Relaxed point defects in LuIn3O6 (R32)

Each is one defect in a periodic cell, named by the atoms that it adds and removes. Nearby atoms may have rearranged, and its site needn't be the most stable one. Unless it was free, the lattice is the bulk crystal's, which may come from another functional.

One interstitial O atom (In36Lu12O73, charge -1, atomic moments summing to 0.9 μB), loosely relaxed in r2SCAN:
121
Lattice="8.3126 4.7993 0 8.3126 -4.7993 0 2.7709 -1.5998 -19.4977" pbc="T T T"
O 10.224 -5.015 -19.463
O 4.391 -1.55 -19.447
Lu 11.011 -3.192 -18.6
Lu 8.325 1.615 -18.637
Lu 13.829 1.584 -18.59
O 14.625 -3.858 -17.932
Lu 13.826 -1.684 -17.907
Lu 8.243 -1.548 -17.899
Lu 2.754 -1.586 -17.844
O 11.858 -4.591 -16.965
O 9.361 -3.196 -16.992
O 6.306 -1.789 -16.971
O 11.81 -1.758 -17.031
O 17.368 -1.77 -17.002
O 9.094 0.244 -16.972
O 14.67 0.186 -17.018
O 12.178 1.567 -16.995
O 14.693 -2.64 -16.171
In 11.059 0 -16.116
In 16.575 -0.001 -16.082
In 5.516 0.052 -16.108
In 11.031 -3.187 -15.443
In 8.336 1.633 -15.365
In 13.839 1.601 -15.444
O 4.714 -1.435 -14.551
O 10.24 -1.401 -14.569
O 7.184 0.005 -14.558
O 12.738 -0.024 -14.579
O 9.949 -4.783 -14.547
O 7.465 -3.364 -14.533
O 10.284 1.439 -14.544
O 12.878 -3.448 -14.423
O 15.906 -1.377 -14.418
In 13.877 -1.658 -13.809
In 2.77 -1.569 -13.686
In 8.3 -1.589 -13.707
In 8.316 -4.77 -12.955
In 5.531 -0.014 -12.99
In 11.111 -0.004 -13.01
O 14.69 -3.023 -12.169
O 12.22 -1.599 -12.157
O 9.148 -2.996 -12.141
O 6.674 -1.59 -12.129
O 3.602 -0.199 -12.091
O 9.149 -0.169 -12.146
O 14.662 -0.168 -12.146
O 11.904 1.779 -12.139
O 9.456 3.222 -12.107
In 5.544 -3.197 -11.3
In 11.106 -3.193 -11.306
In 8.325 1.61 -11.308
In 2.779 -1.595 -10.571
In 8.328 -1.586 -10.59
In 13.865 -1.587 -10.636
O 10.273 -4.603 -9.728
O 7.204 -3.19 -9.738
O 12.748 -3.181 -9.738
O 4.734 -1.777 -9.723
O 10.278 -1.77 -9.733
O 15.811 -1.773 -9.74
O 7.502 0.192 -9.741
O 13.048 0.185 -9.733
O 9.968 1.603 -9.726
In 8.32 -4.792 -8.888
In 5.551 0.013 -8.891
In 11.101 0.007 -8.884
In 5.557 -3.189 -8.181
In 11.093 -3.185 -8.18
In 8.322 1.611 -8.183
O 9.14 -3.363 -7.329
O 6.375 -1.404 -7.335
O 11.915 -1.406 -7.326
O 3.906 0.01 -7.335
O 9.445 0.009 -7.328
O 14.989 0.01 -7.329
O 6.372 1.436 -7.324
O 11.918 1.433 -7.322
O 9.148 3.393 -7.333
In 2.787 -1.585 -6.47
In 8.323 -1.589 -6.468
In 13.862 -1.586 -6.467
In 8.329 -4.783 -5.775
In 5.548 0.019 -5.775
In 11.09 0.011 -5.771
O 7.503 -3.013 -4.92
O 4.44 -1.58 -4.907
O 9.984 -1.597 -4.91
O 1.966 -0.15 -4.921
O 7.499 -0.17 -4.93
O 13.04 -0.161 -4.91
O 4.715 1.788 -4.909
O 10.269 1.797 -4.933
O 7.2 3.219 -4.929
In 8.316 1.619 -4.064
In 5.559 -3.19 -4.036
In 11.09 -3.187 -3.976
In 2.765 -1.574 -3.369
In 8.335 -1.591 -3.362
In 13.863 -1.587 -3.358
O 6.417 -1.818 -2.484
O 11.946 -1.778 -2.452
O 9.105 0.211 -2.547
O 14.659 0.172 -2.473
O 6.684 1.621 -2.535
O 12.226 1.66 -2.505
O 9.151 3.027 -2.497
O 9.464 -3.137 -2.446
O 3.52 0.183 -2.443
Lu 5.528 -0.004 -1.667
Lu 8.341 -4.774 -1.586
Lu 11.06 0.034 -1.649
Lu 8.294 1.582 -0.895
Lu 13.832 1.611 -0.876
Lu 11.123 -3.109 -0.72
O 10.074 -1.295 -0.154
O 4.887 1.412 -0.152
O 4.694 -1.389 -0.011
O 7.142 -0.01 -0.016
O 12.684 0.002 -0.023
O 10.26 1.438 -0.033
O 7.529 3.385 0

One interstitial Lu atom (In36Lu13O72, charge +3), loosely relaxed in r2SCAN:
121
Lattice="8.3126 4.7993 0 8.3126 -4.7993 0 2.7709 -1.5998 -19.4977" pbc="T T T"
Lu 8.315 1.596 -18.603
Lu 13.856 1.595 -18.609
Lu 8.386 -1.642 -17.983
Lu 13.786 -1.644 -17.985
Lu 2.771 -1.521 -17.985
O 12.193 -4.656 -17.252
O 9.278 -3.428 -17.242
O 11.799 -1.517 -17.241
O 14.974 -3.194 -16.976
O 6.44 -1.827 -16.981
O 17.459 -1.778 -16.977
O 14.605 0.131 -16.98
O 9.132 0.165 -16.976
O 12.213 1.683 -16.983
Lu 11.092 -3.203 -16.281
In 5.633 -0.061 -16.161
In 16.538 -0.048 -16.157
In 11.089 0.101 -16.158
In 8.313 1.6 -15.491
In 13.855 1.597 -15.467
O 10.096 -4.718 -14.616
O 12.893 -3.306 -14.608
O 10.267 -1.581 -14.611
O 7.503 -3.413 -14.534
O 4.741 -1.398 -14.542
O 15.854 -1.429 -14.548
O 7.168 0.048 -14.548
O 12.699 0.008 -14.535
O 10.234 1.376 -14.549
In 8.272 -1.576 -13.771
In 13.893 -1.58 -13.77
In 11.079 3.153 -13.773
In 11.077 -3.202 -13.476
In 5.583 -0.017 -13.001
In 16.578 -0.029 -12.994
In 11.079 0.05 -12.996
O 9.295 -3.09 -12.179
O 14.641 -2.997 -12.181
O 12.053 -1.712 -12.176
O 6.703 -1.63 -12.182
O 9.13 -0.216 -12.18
O 14.62 -0.2 -12.174
O 3.565 0.007 -12.175
O 11.906 1.838 -12.182
O 9.466 3.216 -12.184
In 5.538 -3.197 -11.311
In 8.312 1.599 -11.329
In 11.077 -3.19 -10.799
In 8.279 -1.563 -10.592
In 13.895 -1.59 -10.581
In 11.064 3.165 -10.588
O 7.207 -3.22 -9.801
O 4.728 -1.75 -9.8
O 15.846 -1.766 -9.786
O 7.459 0.211 -9.789
O 12.996 0.178 -9.805
O 9.946 1.563 -9.788
O 10.319 -4.709 -9.58
O 12.775 -3.102 -9.578
O 10.144 -1.78 -9.568
In 5.542 0 -8.87
In 11.077 0.013 -8.866
In 16.62 -0.004 -8.866
In 8.31 1.613 -8.197
In 13.845 1.598 -8.207
In 11.091 -3.2 -7.888
O 6.357 -1.422 -7.381
O 14.967 -0.002 -7.379
O 11.905 1.437 -7.352
O 9.097 -3.392 -7.31
O 11.917 -1.378 -7.319
O 3.911 -0.04 -7.296
O 9.441 0.031 -7.336
O 6.373 1.413 -7.339
O 9.126 3.374 -7.32
In 8.301 -1.575 -6.577
In 13.877 -1.601 -6.491
In 11.07 3.178 -6.457
In 5.549 -0.004 -5.782
In 11.093 0.005 -5.78
In 16.608 0 -5.781
O 7.442 -3.009 -4.981
O 9.982 -1.648 -4.989
O 7.519 -0.151 -4.976
O 4.718 1.77 -4.963
O 4.449 -1.592 -4.891
O 1.929 -0.157 -4.906
O 13.031 -0.184 -4.945
O 10.264 1.748 -4.895
O 7.19 3.211 -4.942
In 8.297 1.616 -4.066
In 13.845 1.572 -4.062
In 11.109 -3.198 -4.045
In 8.317 -1.606 -3.586
In 2.775 -1.6 -3.381
In 13.855 -1.601 -3.408
O 11.937 -1.835 -2.531
O 3.52 0.184 -2.524
O 14.615 0.18 -2.532
O 6.702 1.645 -2.54
O 12.255 1.655 -2.527
O 9.162 2.955 -2.536
O 9.335 -3.027 -2.33
O 6.582 -1.769 -2.319
O 9.04 -0.005 -2.337
Lu 5.526 0.039 -1.686
Lu 11.128 -0.01 -1.69
Lu 16.596 -0.039 -1.689
Lu 11.127 -3.261 -0.868
Lu 13.781 1.586 -0.876
Lu 8.344 1.666 -0.879
Lu 8.307 -1.602 -0.576
O 7.456 -3.46 -0.104
O 4.679 -1.369 -0.086
O 10.346 -1.415 -0.106
O 1.616 -0.072 -0.089
O 7.136 0.075 -0.101
O 10.334 1.429 -0.09
O 12.704 -0.035 -0.022
O 4.758 1.415 -0.02
O 7.476 3.409 -0.03

One interstitial In atom (In37Lu12O72, charge +3), loosely relaxed in r2SCAN:
121
Lattice="8.3126 4.7993 0 8.3126 -4.7993 0 2.7709 -1.5998 -19.4977" pbc="T T T"
O 15.47 -1.616 -19.482
O 7.488 -0.198 -19.483
O 10.253 1.777 -19.489
Lu 11.069 -3.209 -18.949
Lu 8.302 1.588 -18.625
Lu 13.84 1.586 -18.627
Lu 8.307 -1.611 -17.959
Lu 13.837 -1.62 -17.959
Lu 11.066 3.196 -17.96
O 12.053 -4.588 -17.217
O 9.388 -3.371 -17.215
O 11.772 -1.678 -17.219
O 14.958 -3.215 -16.958
O 6.373 -1.815 -16.962
O 17.434 -1.778 -16.961
O 9.132 0.159 -16.959
O 14.631 0.155 -16.957
O 12.205 1.62 -16.96
In 5.569 -0.047 -16.153
In 11.083 0.035 -16.153
In 16.565 -0.028 -16.153
In 11.072 -3.214 -16.004
In 8.302 1.588 -15.477
In 13.842 1.589 -15.447
O 10.104 -4.712 -14.586
O 12.863 -3.307 -14.584
O 10.259 -1.616 -14.589
O 7.51 -3.411 -14.536
O 4.713 -1.396 -14.541
O 15.854 -1.424 -14.542
O 7.142 0.035 -14.541
O 12.687 -0.027 -14.538
O 10.232 1.351 -14.541
In 8.253 -1.579 -13.739
In 13.898 -1.586 -13.742
In 11.067 3.131 -13.743
In 11.072 -3.209 -13.359
In 5.579 -0.044 -12.967
In 11.081 0.049 -12.964
In 16.56 -0.034 -12.965
O 14.631 -3.006 -12.181
O 6.697 -1.654 -12.165
O 9.123 -0.232 -12.176
O 14.605 -0.205 -12.162
O 11.91 1.832 -12.166
O 9.462 3.206 -12.18
O 9.282 -3.109 -12.133
O 12.044 -1.71 -12.132
O 3.57 -0.008 -12.13
In 8.305 1.587 -11.304
In 13.846 1.589 -11.259
In 11.079 -3.207 -10.703
In 8.273 -1.577 -10.545
In 13.894 -1.597 -10.544
In 11.062 3.146 -10.545
O 7.203 -3.24 -9.78
O 4.728 -1.76 -9.774
O 15.849 -1.776 -9.78
O 7.445 0.205 -9.785
O 12.989 0.166 -9.781
O 9.941 1.538 -9.78
O 10.312 -4.74 -9.539
O 12.792 -3.106 -9.539
O 10.133 -1.785 -9.531
In 5.542 -0.013 -8.82
In 11.073 -0.002 -8.818
In 16.612 -0.017 -8.819
In 8.306 1.591 -8.161
In 13.847 1.59 -8.157
In 11.077 -3.21 -7.797
O 14.961 -0.018 -7.352
O 9.081 -3.397 -7.276
O 6.366 -1.436 -7.35
O 11.914 -1.386 -7.283
O 3.915 -0.051 -7.281
O 9.429 0.01 -7.307
O 6.373 1.399 -7.306
O 11.898 1.422 -7.343
O 9.112 3.359 -7.309
In 8.295 -1.586 -6.459
In 13.875 -1.614 -6.455
In 11.061 3.165 -6.45
In 5.539 -0.022 -5.727
In 11.085 -0.001 -5.726
In 16.606 -0.013 -5.726
O 7.471 -3.029 -4.92
O 4.416 -1.624 -4.912
O 9.965 -1.628 -4.936
O 1.95 -0.175 -4.932
O 7.487 -0.191 -4.913
O 13.039 -0.185 -4.921
O 4.693 1.764 -4.943
O 10.252 1.763 -4.911
O 7.185 3.185 -4.915
In 8.303 1.585 -4.054
In 11.076 -3.212 -4.03
In 13.848 1.585 -4.045
In 8.305 -1.617 -3.392
In 13.843 -1.612 -3.383
In 11.079 3.188 -3.376
O 9.428 -3.169 -2.475
O 6.399 -1.809 -2.472
O 11.931 -1.825 -2.496
O 9.088 0.139 -2.484
O 3.544 0.154 -2.499
O 14.617 0.15 -2.491
O 6.669 1.629 -2.505
O 12.209 1.622 -2.5
O 9.152 2.987 -2.513
Lu 5.533 -0.005 -1.672
Lu 11.078 -0.02 -1.671
Lu 16.603 -0.015 -1.672
Lu 11.088 -3.242 -0.905
Lu 8.319 1.617 -0.919
Lu 13.809 1.588 -0.911
O 7.472 -3.443 -0.065
O 10.299 -1.415 -0.069
O 7.128 0.026 -0.068
O 4.693 -1.405 -0.023
O 1.611 -0.04 -0.023
O 10.279 1.406 -0.024

One interstitial In atom (In37Lu12O72, charge +1), relaxed in r2SCAN:
121
Lattice="8.3126 4.7993 0 8.3126 -4.7993 0 2.7709 -1.5998 -19.4977" pbc="T T T"
O 13.035 -3.021 -19.488
O 7.475 -0.197 -19.486
Lu 11.06 -3.207 -18.672
Lu 8.298 1.609 -18.669
Lu 13.844 1.589 -18.672
Lu 8.326 -1.595 -17.895
Lu 13.817 -1.578 -17.901
Lu 11.057 3.169 -17.91
O 11.876 -4.595 -17.088
O 14.999 -3.204 -17.083
O 6.323 -1.805 -17.091
O 11.825 -1.758 -17.058
O 9.173 0.217 -17.054
O 12.204 1.533 -17.058
O 9.423 -3.244 -17.023
O 17.4 -1.76 -17.025
O 14.697 0.193 -17.021
In 5.526 -0.001 -16.463
In 11.07 -0.003 -16.127
In 16.611 -0.005 -16.131
In 11.056 -3.196 -15.521
In 8.309 1.604 -15.519
In 13.84 1.585 -15.521
O 13.073 -3.275 -14.806
O 4.587 -1.427 -14.81
O 7.237 -0.107 -14.807
O 9.968 -4.779 -14.564
O 7.446 -3.372 -14.564
O 15.798 -1.454 -14.567
O 10.283 -1.441 -14.563
O 12.715 0.037 -14.564
O 10.216 1.397 -14.559
In 8.336 -1.609 -13.739
In 13.829 -1.57 -13.739
In 11.046 3.17 -13.741
In 5.529 -0.004 -13.594
In 11.072 0 -13.006
In 16.61 -0.001 -13.044
O 9.055 -3.007 -12.153
O 6.513 -1.5 -12.198
O 3.732 -0.109 -12.196
O 6.334 1.609 -12.202
O 9.466 3.245 -12.152
O 12.227 -1.614 -12.142
O 9.094 -0.203 -12.14
O 14.679 -0.242 -12.149
O 11.888 1.815 -12.146
In 11.014 -3.181 -11.346
In 13.852 1.544 -11.342
In 8.343 1.634 -11.343
In 5.527 0.003 -10.952
In 11.023 3.162 -10.552
In 8.357 -1.619 -10.548
In 13.828 -1.539 -10.548
O 10.278 -4.598 -9.764
O 7.141 -3.184 -9.759
O 15.792 -1.818 -9.758
O 13.003 0.246 -9.751
O 9.901 1.552 -9.75
O 12.854 -3.296 -9.709
O 10.314 -1.797 -9.748
O 4.724 -1.613 -9.711
O 7.327 0.111 -9.715
In 11.07 -0.001 -8.856
In 16.611 -0.001 -8.898
In 5.53 0 -8.308
In 11.034 -3.192 -8.148
In 8.325 1.628 -8.146
In 13.854 1.565 -8.145
O 9.083 -3.368 -7.341
O 11.921 -1.423 -7.342
O 9.407 -0.026 -7.344
O 14.975 -0.043 -7.344
O 11.88 1.446 -7.337
O 9.152 3.408 -7.348
O 6.296 -1.521 -7.102
O 3.825 0.099 -7.103
O 6.467 1.42 -7.095
In 8.313 -1.609 -6.409
In 13.843 -1.591 -6.409
In 11.061 3.193 -6.41
In 11.072 -0.001 -5.762
In 16.612 -0.002 -5.765
In 5.532 -0.002 -5.427
O 7.497 -3.041 -4.87
O 9.963 -1.601 -4.904
O 1.913 -0.191 -4.868
O 13.015 -0.17 -4.904
O 10.239 1.764 -4.907
O 7.184 3.222 -4.865
O 4.382 -1.635 -4.842
O 7.522 -0.185 -4.84
O 4.692 1.811 -4.844
In 11.045 -3.207 -4.022
In 8.309 1.62 -4.011
In 13.856 1.576 -4.018
In 8.309 -1.602 -3.325
In 13.837 -1.593 -3.325
In 11.064 3.184 -3.327
O 9.435 -3.165 -2.463
O 6.368 -1.792 -2.485
O 11.914 -1.802 -2.465
O 3.553 0.162 -2.482
O 9.086 0.165 -2.455
O 14.622 0.164 -2.462
O 6.655 1.621 -2.476
O 12.203 1.62 -2.466
O 9.153 2.989 -2.456
Lu 5.523 -0.005 -1.597
Lu 11.068 -0.006 -1.614
Lu 16.608 -0.004 -1.625
Lu 11.071 -3.202 -0.889
Lu 8.296 1.593 -0.87
Lu 13.835 1.597 -0.877
O 7.482 -3.408 -0.017
O 4.727 -1.407 -0.005
O 1.611 0.001 -0.004
O 7.138 0 -0.008
O 12.682 0.012 -0.002
O 10.253 1.392 -0.009
O 7.487 3.399 -0.023

One interstitial In atom (In37Lu12O72, charge +2, atomic moments summing to 0.8 μB), relaxed in r2SCAN:
121
Lattice="8.3126 4.7993 0 8.3126 -4.7993 0 2.7709 -1.5998 -19.4977" pbc="T T T"
O 13.036 -3.023 -19.484
O 7.473 -0.196 -19.483
Lu 11.062 -3.207 -18.669
Lu 8.298 1.608 -18.667
Lu 13.844 1.59 -18.669
Lu 8.328 -1.596 -17.896
Lu 13.817 -1.577 -17.902
Lu 11.057 3.168 -17.912
O 11.875 -4.597 -17.076
O 14.999 -3.201 -17.071
O 6.327 -1.806 -17.078
O 9.423 -3.241 -17.01
O 11.828 -1.758 -17.046
O 17.403 -1.76 -17.012
O 9.171 0.216 -17.042
O 14.695 0.192 -17.007
O 12.204 1.537 -17.046
In 5.526 -0.001 -16.471
In 11.071 -0.002 -16.129
In 16.611 -0.005 -16.132
In 11.057 -3.194 -15.521
In 8.309 1.604 -15.52
In 13.84 1.587 -15.521
O 13.071 -3.271 -14.789
O 4.587 -1.43 -14.792
O 7.242 -0.104 -14.788
O 15.8 -1.457 -14.551
O 9.971 -4.774 -14.547
O 7.443 -3.372 -14.548
O 10.289 -1.442 -14.547
O 12.714 0.045 -14.547
O 10.212 1.394 -14.543
In 8.339 -1.61 -13.743
In 13.828 -1.563 -13.744
In 11.043 3.169 -13.745
In 5.529 -0.002 -13.594
In 11.07 0.001 -13.007
In 16.61 -0.001 -13.047
O 6.506 -1.499 -12.188
O 3.734 -0.104 -12.186
O 6.334 1.606 -12.19
O 9.054 -3.006 -12.145
O 12.226 -1.612 -12.132
O 9.092 -0.203 -12.13
O 14.679 -0.242 -12.142
O 11.886 1.816 -12.135
O 9.464 3.246 -12.144
In 11.014 -3.179 -11.345
In 13.85 1.544 -11.343
In 8.343 1.633 -11.341
In 5.526 0.001 -10.952
In 13.83 -1.54 -10.551
In 11.022 3.164 -10.554
In 8.354 -1.62 -10.55
O 10.279 -4.597 -9.771
O 7.14 -3.185 -9.766
O 10.312 -1.797 -9.752
O 15.793 -1.82 -9.764
O 13.003 0.244 -9.756
O 9.902 1.553 -9.754
O 12.861 -3.298 -9.716
O 4.721 -1.607 -9.717
O 7.322 0.106 -9.721
In 11.07 -0.001 -8.856
In 16.611 -0.002 -8.897
In 5.527 0 -8.306
In 11.029 -3.19 -8.145
In 8.327 1.629 -8.143
In 13.854 1.56 -8.142
O 9.076 -3.367 -7.355
O 11.925 -1.423 -7.357
O 9.403 -0.03 -7.359
O 14.975 -0.05 -7.359
O 11.878 1.449 -7.351
O 9.155 3.41 -7.362
O 6.297 -1.525 -7.117
O 3.818 0.099 -7.119
O 6.467 1.422 -7.11
In 8.311 -1.61 -6.407
In 13.844 -1.592 -6.407
In 11.061 3.194 -6.409
In 11.071 -0.001 -5.76
In 16.612 -0.003 -5.763
In 5.533 -0.004 -5.416
O 7.494 -3.041 -4.883
O 4.383 -1.638 -4.856
O 9.964 -1.605 -4.918
O 1.915 -0.19 -4.88
O 7.525 -0.185 -4.854
O 13.017 -0.169 -4.918
O 4.691 1.812 -4.857
O 10.237 1.764 -4.921
O 7.185 3.218 -4.878
In 11.045 -3.207 -4.021
In 8.311 1.619 -4.011
In 13.856 1.575 -4.017
In 8.309 -1.603 -3.325
In 13.838 -1.594 -3.326
In 11.066 3.184 -3.327
O 9.435 -3.166 -2.47
O 6.366 -1.789 -2.493
O 11.913 -1.801 -2.473
O 3.557 0.163 -2.49
O 9.09 0.165 -2.463
O 14.624 0.164 -2.469
O 6.655 1.617 -2.485
O 12.203 1.617 -2.473
O 9.152 2.99 -2.463
Lu 5.524 -0.005 -1.593
Lu 11.069 -0.007 -1.612
Lu 16.608 -0.003 -1.623
Lu 11.071 -3.202 -0.891
Lu 8.297 1.593 -0.872
Lu 13.836 1.597 -0.878
O 7.481 -3.407 -0.015
O 4.727 -1.408 -0.002
O 1.613 0.003 0
O 7.141 0 -0.006
O 12.684 0.013 0
O 10.253 1.394 -0.008
O 7.487 3.397 -0.021

O in place of one Lu atom (In36Lu11O73, charge +1), loosely relaxed in r2SCAN:
120
Lattice="8.3126 4.7993 0 8.3126 -4.7993 0 2.7709 -1.5998 -19.4977" pbc="T T T"
O 7.44 -2.95 -19.491
O 9.95 -1.623 -19.487
O 13.043 -0.205 -19.48
O 13.046 -3.034 -19.43
O 15.512 -1.6 -19.44
Lu 11.035 -3.261 -18.645
Lu 5.398 -3.114 -18.611
Lu 8.467 1.643 -18.63
Lu 8.286 -1.569 -17.926
Lu 13.867 -1.587 -17.877
O 10.933 -6.081 -17.477
O 11.575 -4.927 -16.975
O 9.437 -3.184 -16.986
O 11.892 -1.908 -16.952
O 6.308 -1.717 -17.018
O 17.923 -1.479 -17.049
O 14.756 0.203 -16.998
O 9.163 0.258 -16.985
O 12.306 1.425 -16.952
O 15.076 -3.183 -16.944
In 5.603 -0.015 -16.063
In 11.086 -0.024 -16.122
In 8.299 -4.685 -16.037
In 11.016 -3.121 -15.351
In 13.83 1.585 -15.43
In 8.31 1.509 -15.339
O 13.008 -3.422 -14.658
O 4.704 -1.416 -14.587
O 10.207 -1.365 -14.558
O 15.861 -1.439 -14.641
O 12.733 -0.048 -14.559
O 10.262 1.436 -14.573
O 9.943 -4.744 -14.529
O 7.447 -3.364 -14.518
O 7.17 -0.037 -14.517
In 2.757 -1.592 -13.716
In 13.873 -1.626 -13.73
In 8.292 -1.613 -13.63
In 5.516 -0.029 -12.962
In 11.092 -0.002 -12.983
In 16.624 -0.005 -12.948
O 14.675 -3.027 -12.215
O 12.204 -1.642 -12.197
O 3.569 -0.183 -12.169
O 14.667 -0.207 -12.175
O 11.909 1.783 -12.178
O 9.43 3.182 -12.17
O 9.123 -3.02 -12.137
O 6.652 -1.609 -12.128
O 9.136 -0.184 -12.14
In 11.075 -3.208 -11.279
In 8.308 1.589 -11.289
In 13.848 1.579 -11.291
In 13.844 -1.616 -10.601
In 11.08 3.186 -10.587
In 8.304 -1.605 -10.544
O 10.256 -4.631 -9.759
O 7.181 -3.223 -9.754
O 12.729 -3.216 -9.765
O 4.718 -1.793 -9.753
O 15.797 -1.794 -9.768
O 7.474 0.182 -9.76
O 13.022 0.166 -9.777
O 9.953 1.589 -9.756
O 10.265 -1.79 -9.745
In 5.53 -0.013 -8.886
In 11.081 -0.006 -8.894
In 16.62 -0.019 -8.891
In 11.078 -3.208 -8.174
In 8.307 1.591 -8.178
In 13.853 1.59 -8.182
O 6.361 -1.426 -7.352
O 11.907 -1.425 -7.358
O 9.433 -0.015 -7.358
O 14.975 -0.015 -7.354
O 11.9 1.414 -7.353
O 9.132 3.374 -7.354
O 9.123 -3.386 -7.349
O 3.892 -0.01 -7.348
O 6.355 1.411 -7.345
In 8.31 -1.607 -6.489
In 13.852 -1.609 -6.491
In 11.083 3.191 -6.491
In 5.542 -0.006 -5.778
In 11.084 -0.008 -5.793
In 16.625 -0.005 -5.783
O 10.26 1.769 -4.953
O 7.482 -3.032 -4.939
O 4.419 -1.61 -4.934
O 9.967 -1.61 -4.947
O 1.955 -0.173 -4.944
O 7.501 -0.185 -4.942
O 13.034 -0.181 -4.946
O 4.719 1.778 -4.941
O 7.196 3.189 -4.945
In 11.088 -3.194 -4.073
In 8.324 1.593 -4.08
In 13.845 1.584 -4.066
In 2.755 -1.582 -3.391
In 8.303 -1.626 -3.395
In 13.887 -1.595 -3.392
O 9.471 -3.151 -2.496
O 6.353 -1.779 -2.531
O 11.955 -1.769 -2.505
O 9.125 0.129 -2.503
O 3.6 0.19 -2.532
O 14.626 0.178 -2.496
O 6.684 1.587 -2.546
O 12.17 1.623 -2.503
O 9.153 2.997 -2.523
Lu 5.545 0.006 -1.646
Lu 11.078 -0.01 -1.613
Lu 8.315 -4.787 -1.509
Lu 11.138 -3.167 -0.922
Lu 8.332 1.573 -0.948
Lu 13.772 1.638 -0.92
O 7.434 -3.261 -0.205
O 1.727 0.031 -0.167
O 7.483 3.315 -0.166
O 4.811 1.49 -0.005

O in place of one Lu atom (In36Lu11O73, charge -1), loosely relaxed in r2SCAN:
120
Lattice="8.3126 4.7993 0 8.3126 -4.7993 0 2.7709 -1.5998 -19.4977" pbc="T T T"
O 7.457 -3.006 -19.487
O 13.01 -3.025 -19.478
O 7.58 -0.167 -19.493
O 13.033 -0.178 -19.459
Lu 11.055 -3.403 -18.619
Lu 5.464 -3.102 -18.624
Lu 8.474 1.698 -18.603
Lu 8.353 -1.594 -17.928
Lu 13.872 -1.623 -17.902
O 11.991 -5.116 -17.054
O 9.493 -3.254 -16.976
O 14.914 -3.306 -17.007
O 6.421 -1.803 -16.953
O 17.161 -1.75 -16.963
O 9.2 0.194 -17.004
O 11.884 -1.835 -16.949
O 14.563 0.224 -16.947
O 12.191 1.888 -16.905
O 2.985 -1.598 -16.843
In 5.611 -0.064 -16.063
In 11.076 0.025 -16.108
In 16.586 0.013 -16.128
In 8.285 1.64 -15.468
In 5.6 -3.18 -15.381
In 11.027 -3.148 -15.375
O 9.962 -4.772 -14.553
O 12.989 -3.402 -14.584
O 12.708 0.031 -14.593
O 10.24 1.425 -14.559
O 7.529 -3.359 -14.542
O 4.774 -1.43 -14.499
O 10.242 -1.383 -14.54
O 15.763 -1.402 -14.521
O 7.211 0.044 -14.515
In 2.768 -1.59 -13.764
In 8.306 -1.571 -13.676
In 13.823 -1.598 -13.726
In 5.533 0.012 -12.974
In 11.069 0.034 -13
In 16.616 0.002 -13.001
O 14.652 -3.002 -12.156
O 12.191 -1.587 -12.179
O 3.574 -0.164 -12.165
O 14.65 -0.16 -12.163
O 11.905 1.803 -12.175
O 9.434 3.202 -12.173
O 9.121 -3.011 -12.147
O 6.666 -1.582 -12.133
O 9.137 -0.169 -12.124
In 5.535 -3.185 -11.302
In 11.074 -3.189 -11.305
In 8.302 1.615 -11.311
In 2.763 -1.586 -10.618
In 8.308 -1.589 -10.577
In 13.845 -1.583 -10.604
O 10.257 -4.61 -9.761
O 7.184 -3.196 -9.752
O 12.726 -3.191 -9.765
O 4.713 -1.769 -9.758
O 10.265 -1.773 -9.752
O 15.799 -1.768 -9.762
O 7.481 0.197 -9.76
O 13.023 0.194 -9.767
O 9.955 1.613 -9.763
In 8.311 -4.794 -8.894
In 5.534 0.009 -8.894
In 11.076 0.013 -8.902
In 5.54 -3.193 -8.187
In 11.082 -3.192 -8.186
In 8.309 1.61 -8.19
O 9.127 -3.373 -7.358
O 6.363 -1.41 -7.365
O 11.91 -1.408 -7.372
O 3.893 0.004 -7.36
O 9.431 -0.001 -7.37
O 14.975 -0.002 -7.361
O 6.357 1.424 -7.356
O 11.899 1.427 -7.363
O 9.135 3.39 -7.363
In 2.772 -1.596 -6.494
In 8.31 -1.597 -6.491
In 13.854 -1.599 -6.49
In 5.542 0.002 -5.773
In 11.082 0 -5.793
In 16.625 -0.001 -5.775
O 7.474 -3.023 -4.971
O 4.416 -1.612 -4.962
O 9.965 -1.608 -4.968
O 1.961 -0.164 -4.964
O 7.502 -0.184 -4.959
O 13.035 -0.179 -4.965
O 4.715 1.787 -4.961
O 10.256 1.779 -4.974
O 7.202 3.179 -4.967
In 11.086 -3.186 -4.059
In 8.327 1.586 -4.066
In 13.842 1.585 -4.07
In 2.752 -1.573 -3.388
In 8.298 -1.644 -3.385
In 13.897 -1.602 -3.383
O 6.336 -1.782 -2.567
O 3.62 0.191 -2.56
O 6.674 1.56 -2.561
O 9.471 -3.172 -2.525
O 11.952 -1.76 -2.534
O 9.121 0.124 -2.539
O 14.649 0.174 -2.537
O 12.168 1.617 -2.539
O 9.156 2.97 -2.531
Lu 5.545 -0.014 -1.627
Lu 11.073 -0.008 -1.629
Lu 16.645 -0.017 -1.452
Lu 11.154 -3.164 -0.914
Lu 8.321 1.526 -0.925
Lu 13.803 1.601 -0.941
O 7.411 -3.326 -0.177
O 1.782 0.009 -0.192
O 7.473 3.257 -0.175
O 7.213 -0.126 -0.007
O 12.686 -0.021 -0.023
